Relaxed crystal structures

Ag4CdGe2S7 (Cc), relaxed in HSE06:
{"group": "Cc", "cell": {"a": 17.615, "b": 6.899, "c": 10.628, "beta": 93.66}, "sites": [["Ag", "4a", 0, 0.1227, 0], ["Ag", "4a", 0.0656, 0.3059, 0.3551], ["Ag", "4a", 0.2134, 0.3217, 0.0757], ["Ag", "4a", 0.2769, 0.1739, 0.4506], ["Cd", "4a", 0.4259, 0.1725, 0.1639], ["Ge", "4a", 0.138, 0.1783, 0.7105], ["Ge", "4a", 0.3479, 0.3265, 0.7851], ["S", "4a", 0.0456, 0.3222, 0.8106], ["S", "4a", 0.1091, 0.1241, 0.1686], ["S", "4a", 0.1641, 0.3348, 0.5405], ["S", "4a", 0.2437, 0.1749, 0.8573], ["S", "4a", 0.3184, 0.3639, 0.2533], ["S", "4a", 0.3886, 0.1811, 0.6161], ["S", "4a", 0.4388, 0.2974, 0.9385]]}

Cd2ZnTe3 (Cc), relaxed in HSE06:
{"group": "Cc", "cell": {"a": 7.852, "b": 13.648, "c": 7.837, "beta": 108.91}, "sites": [["Cd", "4a", 0, 0.0842, 0], ["Cd", "4a", 0.0012, 0.2537, 0.5003], ["Zn", "4a", 0, 0.4199, 0.9997], ["Te", "4a", 0.1169, 0.4246, 0.3622], ["Te", "4a", 0.1205, 0.2593, 0.882], ["Te", "4a", 0.1406, 0.0844, 0.3823]]}

Cd2Si2AsP3 (C2), relaxed in HSE06:
{"group": "C2", "cell": {"a": 12.014, "b": 5.729, "c": 5.768, "beta": 118.13}, "sites": [["Cd", "4c", 0.1286, 0, 0.8707], ["Si", "4c", 0.1272, 0.4872, 0.3823], ["As", "2a", 0, 0.7014, 0], ["P", "2b", 0, 0.287, 0.5], ["P", "4c", 0.2496, 0.2394, 0.297]]}

Cd5TeS4 (I-4), relaxed in HSE06:
{"group": "I-4", "cell": {"a": 9.499, "c": 6.022}, "sites": [["Te", "2a", 0, 0, 0], ["S", "8g", 0.1945, 0.4013, -0.0012], ["Cd", "2c", 0, 0.5, 0.25], ["Cd", "8g", 0.7879, 0.1085, 0.2736]]}

AgCd2InSe4 (I-42m), relaxed in HSE06:
{"group": "I-42m", "cell": {"a": 6.159, "c": 12.07}, "sites": [["Ag", "2a", 0, 0, 0], ["Cd", "4d", 0, 0.5, 0.25], ["In", "2b", 0, 0, 0.5], ["Se", "8i", 0.2448, 0.2448, 0.3767]]}
